Relaxed point defects in Y2ScN3 (P-3m1)

Each is one defect in a periodic cell, named by the atoms that it adds and removes. Nearby atoms may have rearranged, and its site needn't be the most stable one. Unless it was free, the lattice is the bulk crystal's, which may come from another functional.

One interstitial Ag atom (AgN27Sc9Y18, charge +1), loosely relaxed in r2SCAN:
55
Lattice="5.0595 -2.9211 -8.2559 0 5.8422 -8.2559 5.0595 2.9211 8.2559" pbc="T T T"
N 5.033 2.915 -12.375
Y 5.015 0.98 -11.002
Y 3.346 3.861 -11.01
Y 6.705 3.892 -10.882
N 4.995 -0.935 -9.514
N 3.359 1.939 -9.533
N 6.666 1.952 -9.513
N 1.673 4.789 -9.517
N 5.003 4.822 -9.509
N 8.409 4.862 -9.517
Sc 3.388 0.006 -8.255
Sc 6.455 0.147 -8.323
Sc 5.035 2.887 -8.254
Sc 3.295 5.401 -8.307
Sc 8.403 2.93 -8.193
Sc 6.706 5.839 -8.187
Sc 10.083 5.834 -8.199
N 5.016 0.977 -6.989
N 3.339 3.823 -6.971
N 6.734 3.883 -6.969
Y 8.414 4.861 -5.58
Y 5.039 -0.984 -5.535
Y 3.359 1.939 -5.506
Y 6.723 1.938 -5.537
Y 1.646 4.865 -5.528
Y 5.044 4.856 -5.531
N 1.647 2.921 -4.15
N 3.352 -0.025 -4.129
N 6.713 0 -4.079
N 5.052 2.925 -4.124
N 8.409 2.916 -4.122
N 3.343 5.847 -4.08
N 6.732 5.829 -4.123
Y 6.754 3.905 -2.762
Y 1.64 0.966 -2.705
Y 5.007 0.983 -2.651
Y 3.337 3.905 -2.701
Y 8.397 0.979 -2.63
Y 5.038 6.806 -2.643
N 3.251 1.983 -1.62
N 6.749 1.989 -1.253
N 5.106 4.889 -1.266
Sc 5.437 3.197 -0.068
Sc 6.738 5.838 -0.006
Ag 3.522 1.891 0.417
N 1.597 0.908 1.32
N 8.423 0.96 1.286
N 6.787 3.932 1.293
N 3.351 3.995 1.332
N 5.027 6.82 1.286
N 5.178 0.875 1.406
Y 6.731 1.931 2.722
Y 5.024 4.875 2.718
Y 3.332 1.941 2.96
N 5.021 2.913 4.173

One interstitial Ag atom (AgN27Sc9Y18, charge +2, atomic moments summing to 0.8 μB), loosely relaxed in r2SCAN:
55
Lattice="5.0595 -2.9211 -8.2559 0 5.8422 -8.2559 5.0595 2.9211 8.2559" pbc="T T T"
N 5.037 2.916 -12.381
Y 5.014 0.982 -10.998
Y 3.352 3.856 -11.009
Y 6.703 3.883 -10.883
N 5.009 -0.937 -9.511
N 3.358 1.939 -9.533
N 6.675 1.94 -9.509
N 1.674 4.799 -9.511
N 5.013 4.813 -9.509
N 8.402 4.866 -9.514
Sc 3.38 0.012 -8.253
Sc 6.422 0.161 -8.289
Sc 5.026 2.889 -8.251
Sc 3.322 5.4 -8.316
Sc 8.408 2.929 -8.207
Sc 6.732 5.831 -8.197
Sc 10.084 5.83 -8.206
N 5.004 0.984 -6.979
N 3.346 3.829 -6.974
N 6.728 3.89 -6.968
Y 8.415 4.863 -5.582
Y 5.028 -0.986 -5.532
Y 3.348 1.943 -5.504
Y 6.719 1.952 -5.53
Y 1.65 4.86 -5.529
Y 5.039 4.855 -5.525
N 3.359 -0.02 -4.126
N 6.716 -0.005 -4.074
N 1.645 2.924 -4.141
N 5.053 2.914 -4.122
N 8.408 2.918 -4.127
N 3.349 5.842 -4.084
N 6.728 5.834 -4.122
Y 6.759 3.907 -2.76
Y 1.631 0.961 -2.703
Y 5.029 0.969 -2.67
Y 3.337 3.911 -2.693
Y 8.403 0.985 -2.634
Y 5.042 6.807 -2.649
N 3.298 1.955 -1.623
N 6.762 1.987 -1.257
N 5.095 4.887 -1.256
Sc 5.446 3.171 -0.078
Sc 6.733 5.84 0.004
Ag 3.492 1.91 0.405
N 1.596 0.929 1.321
N 8.414 0.963 1.287
N 6.782 3.925 1.288
N 3.334 3.981 1.338
N 5.029 6.815 1.284
N 5.146 0.895 1.382
Y 6.73 1.938 2.728
Y 5.031 4.874 2.724
Y 3.322 1.947 2.956
N 5.023 2.911 4.168
